Relaxed surfaces of Ta5N6 (P63/mcm)

Miller indices refer to the conventional cell with roughly a = 5.2 Å, c = 10.4 Å. A slab's termination, or an adsorbate's site, needn't be the most stable one. Unless it was free, the lattice is the bulk crystal's, which may come from another functional.

A (0001) slab with H added as an adsorbate (HN36Ta30), relaxed in r2SCAN with the first 36 atoms held:
67
Lattice="0 8.9811 0 -7.7778 4.4905 0 0 0 25.3211" pbc="T T F"
Ta -2.593 1.497 6.571
Ta -5.185 5.987 6.571
Ta 0 5.987 6.571
N -1.738 2.947 7.48
N -4.357 4.522 7.48
N -6.869 6.003 7.48
N -1.684 6.003 7.48
N -4.33 7.438 7.48
N -6.949 9.012 7.48
N -1.764 9.012 7.48
N -4.276 10.493 7.48
N -6.923 11.928 7.48
Ta -0.795 1.476 8.819
Ta -3.474 3.064 8.819
Ta -6.102 4.44 8.819
Ta -0.917 4.44 8.819
Ta -3.387 5.967 8.819
Ta -6.067 7.555 8.819
Ta -0.881 7.555 8.819
Ta -3.509 8.931 8.819
Ta -5.98 10.458 8.819
N -1.719 2.953 10.157
N -4.361 4.502 10.157
N -6.883 6.016 10.157
N -1.698 6.016 10.157
N -4.311 7.444 10.157
N -6.954 8.993 10.157
N -1.768 8.993 10.157
N -4.291 10.507 10.157
N -6.904 11.934 10.157
Ta -2.593 1.497 11.351
Ta -5.185 5.987 11.351
Ta 0 5.987 11.351
Ta -5.185 2.994 11.47
Ta 0 2.994 11.47
Ta -2.593 7.484 11.47
N -0.874 1.538 12.666
N -3.48 2.967 12.656
N -6.015 4.484 12.656
N -0.824 4.478 12.666
N -3.467 6.029 12.662
N -6.081 7.455 12.666
N -0.895 7.455 12.662
N -3.416 8.969 12.662
N -6.061 10.511 12.656
Ta -1.802 3.014 14.003
Ta -4.271 4.536 13.997
Ta -6.895 5.914 14.003
Ta -1.711 5.916 14.002
Ta -4.391 7.505 14.002
Ta -6.86 9.034 14.003
Ta -1.676 9.032 14.002
Ta -4.307 10.412 13.998
Ta -6.978 11.996 13.998
N -0.859 1.535 15.345
N -3.523 2.978 15.326
N -6.003 4.442 15.326
N -0.834 4.467 15.345
N -3.451 6.028 15.338
N -6.085 7.47 15.345
N -0.902 7.47 15.338
N -3.425 8.956 15.338
N -6.031 10.542 15.326
Ta 0 2.994 16.237
Ta -2.593 7.484 16.232
Ta -5.186 2.994 16.298
H -5.186 11.971 18.122

A (0001) slab with N added as an adsorbate (N37Ta30), relaxed in r2SCAN with the first 36 atoms held:
67
Lattice="0 8.9811 0 -7.7778 4.4905 0 0 0 25.3211" pbc="T T F"
Ta -2.593 1.497 6.571
Ta -5.185 5.987 6.571
Ta 0 5.987 6.571
N -1.738 2.947 7.48
N -4.357 4.522 7.48
N -6.869 6.003 7.48
N -1.684 6.003 7.48
N -4.33 7.438 7.48
N -6.949 9.012 7.48
N -1.764 9.012 7.48
N -4.276 10.493 7.48
N -6.923 11.928 7.48
Ta -0.795 1.476 8.819
Ta -3.474 3.064 8.819
Ta -6.102 4.44 8.819
Ta -0.917 4.44 8.819
Ta -3.387 5.967 8.819
Ta -6.067 7.555 8.819
Ta -0.881 7.555 8.819
Ta -3.509 8.931 8.819
Ta -5.98 10.458 8.819
N -1.719 2.953 10.157
N -4.361 4.502 10.157
N -6.883 6.016 10.157
N -1.698 6.016 10.157
N -4.311 7.444 10.157
N -6.954 8.993 10.157
N -1.768 8.993 10.157
N -4.291 10.507 10.157
N -6.904 11.934 10.157
Ta -2.593 1.497 11.351
Ta -5.185 5.987 11.351
Ta 0 5.987 11.351
Ta -5.185 2.994 11.47
Ta 0 2.994 11.47
Ta -2.593 7.484 11.47
N -0.878 1.517 12.624
N -3.483 2.964 12.646
N -6.01 4.483 12.646
N -0.84 4.492 12.624
N -6.06 7.462 12.624
N -6.062 10.516 12.646
N -3.464 6.036 12.654
N -0.903 7.454 12.654
N -3.411 8.963 12.654
Ta -1.775 3.013 13.997
Ta -4.266 4.539 13.985
Ta -6.907 5.937 13.997
Ta -1.702 5.9 13.999
Ta -4.41 7.505 13.999
Ta -6.873 9.012 13.997
Ta -1.666 9.048 13.999
Ta -4.307 10.406 13.985
Ta -6.983 11.998 13.985
N -0.856 1.536 15.247
N -0.834 4.463 15.247
N -6.088 7.472 15.247
N -3.507 2.976 15.323
N -6.009 4.457 15.322
N -3.458 6.011 15.332
N -0.885 7.471 15.332
N -3.435 8.97 15.332
N -6.04 10.531 15.323
Ta -5.186 2.994 16.216
Ta -2.593 7.484 16.186
Ta 0 2.993 16.437
N -7.776 7.483 18.179
